Relaxed surfaces of NaAg2In5 (Immm)

Miller indices refer to the conventional cell with roughly a = 4.4 Å, b = 8.2 Å, c = 11.1 Å. A slab's termination, or an adsorbate's site, needn't be the most stable one. Unless it was free, the lattice is the bulk crystal's, which may come from another functional.

A (103) slab (8 Ag, 20 In and 4 Na atoms), relaxed in r2SCAN:
32
Lattice="8.3069 0 0 -4.1534 8.5621 0 0 0 24.5256" pbc="T T F"
Ag 4.153 1.863 7.761
In 4.153 6.85 7.82
In 2.57 4.208 7.933
In 5.737 4.208 7.933
In 1.606 0.887 8.168
In 6.701 0.887 8.168
Na 0 6.771 8.284
Ag 0 3.391 8.623
Ag 4.153 5.135 10.355
In -2.538 7.492 10.654
In 2.538 7.492 10.654
In 0 1.586 10.801
Na 4.153 1.603 10.922
In -1.597 4.295 11.049
In 1.597 4.295 11.049
Ag 0 6.763 11.518
Ag 4.153 8.331 13.008
In 1.597 2.237 13.477
In 6.71 2.237 13.477
Na 4.153 4.93 13.603
In 0 4.946 13.725
In -1.615 7.602 13.872
In 1.615 7.602 13.872
Ag 4.153 1.397 14.171
Ag 0 3.142 15.903
Na 4.153 8.323 16.242
In -1.606 5.645 16.357
In 1.606 5.645 16.357
In 2.57 2.325 16.592
In 5.737 2.325 16.592
In 0 8.244 16.705
Ag 4.153 4.67 16.765

A (001) slab (12 Ag, 30 In and 6 Na atoms), relaxed in r2SCAN:
48
Lattice="8.3069 0 0 0 8.7842 0 0 0 31.226" pbc="T T F"
In 4.153 0.037 7.346
Na 0 0.018 7.867
In 2.613 2.073 9.101
In 5.694 2.073 9.101
In 2.626 6.703 9.083
In 5.681 6.703 9.083
Ag 4.153 4.387 9.98
Ag 0 6.584 9.985
Ag 0 2.162 10.076
Ag 4.153 8.773 10.582
In 1.615 4.373 11.127
In 6.692 4.373 11.127
In 1.578 8.78 11.406
In 6.729 8.78 11.406
In 0 6.541 12.799
In 0 2.218 12.888
Na 4.153 2.22 12.935
Na 4.153 6.552 12.952
In 1.66 4.379 14.341
In 6.647 4.379 14.341
In 1.605 0.016 14.539
In 6.702 0.016 14.539
Ag 4.153 4.318 15.528
Ag 4.153 0.072 15.648
Ag 0 6.516 15.578
Ag 0 2.27 15.698
In 2.549 6.573 16.687
In 5.758 6.573 16.687
In 2.494 2.209 16.885
In 5.813 2.209 16.885
Na 0 0.036 18.274
Na 0 4.368 18.291
In 4.153 4.37 18.338
In 4.153 0.048 18.427
In 2.576 6.592 19.82
In 5.731 6.592 19.82
In 2.538 2.215 20.099
In 5.768 2.215 20.099
Ag 0 6.6 20.644
Ag 4.153 0.004 21.241
Ag 0 2.201 21.246
Ag 4.153 4.426 21.15
In 1.541 4.515 22.125
In 6.766 4.515 22.125
In 1.527 8.669 22.143
In 6.779 8.669 22.143
Na 4.153 6.571 23.359
In 0 6.551 23.88

A (100) slab (10 Ag, 25 In and 5 Na atoms), relaxed in r2SCAN:
40
Lattice="8.3069 0 0 0 10.9373 0 0 0 23.6042" pbc="T T F"
In 4.153 0 7.097
In 1.534 3.881 7.341
In 6.773 3.881 7.341
In 1.534 7.057 7.341
In 6.773 7.057 7.341
Ag 4.153 2.814 7.552
Ag 4.153 8.123 7.552
Na 0 0 7.893
In 2.53 1.552 9.56
In 5.777 1.552 9.56
In 0 5.469 9.619
In 2.53 9.385 9.56
In 5.777 9.385 9.56
Ag 0 2.663 9.741
Na 4.153 5.469 9.651
Ag 0 8.274 9.741
Na 0 0 11.802
In 4.153 0 11.802
Ag 4.153 2.763 11.802
In 1.656 3.895 11.802
In 6.651 3.895 11.802
In 1.656 7.042 11.802
In 6.651 7.042 11.802
Ag 4.153 8.174 11.802
Ag 0 2.663 13.863
Ag 0 8.274 13.863
In 2.53 1.552 14.045
In 5.777 1.552 14.045
In 0 5.469 13.985
Na 4.153 5.469 13.953
In 2.53 9.385 14.045
In 5.777 9.385 14.045
Na 0 0 15.711
Ag 4.153 2.814 16.052
Ag 4.153 8.123 16.052
In 1.534 3.881 16.263
In 6.773 3.881 16.263
In 1.534 7.057 16.263
In 6.773 7.057 16.263
In 4.153 0 16.507

A (101) slab (12 Ag, 30 In and 6 Na atoms), relaxed in r2SCAN:
48
Lattice="8.3069 0 0 0 11.7862 0 0 0 27.0472" pbc="T T F"
In 4.153 0.149 7.334
Na 0 0.232 8.029
In 2.569 2.38 8.729
In 5.738 2.38 8.729
Ag 4.153 9.411 8.664
Ag 0 3.398 8.828
In 1.547 8.338 8.815
In 6.759 8.338 8.815
In 1.647 5.407 9.906
In 6.66 5.407 9.906
In 2.509 11.219 10.138
In 5.797 11.219 10.138
Ag 4.153 4.256 10.394
Ag 0 10.186 10.665
In 4.153 1.628 11.386
In 0 7.511 11.528
Na 4.153 7.476 11.507
Na 0 1.687 11.621
Ag 0 4.913 12.495
Ag 4.153 10.877 12.686
In 2.565 4.002 12.841
In 5.741 4.002 12.841
In 1.677 9.73 13
In 6.63 9.73 13
In 2.476 1.073 14.048
In 5.831 1.073 14.048
In 1.588 6.801 14.207
In 6.719 6.801 14.207
Ag 0 11.713 14.361
Ag 4.153 5.891 14.552
Na 4.153 9.116 15.426
Na 0 3.327 15.54
In 4.153 3.292 15.519
In 0 9.175 15.661
Ag 4.153 0.617 16.383
Ag 0 6.547 16.653
In 1.644 11.37 16.909
In 6.663 11.37 16.909
In 2.506 5.397 17.142
In 5.801 5.397 17.142
In 2.606 2.465 18.233
In 5.701 2.465 18.233
Ag 4.153 7.406 18.22
In 1.584 8.424 18.318
In 6.723 8.424 18.318
Ag 0 1.393 18.383
Na 4.153 10.572 19.019
In 0 10.655 19.713
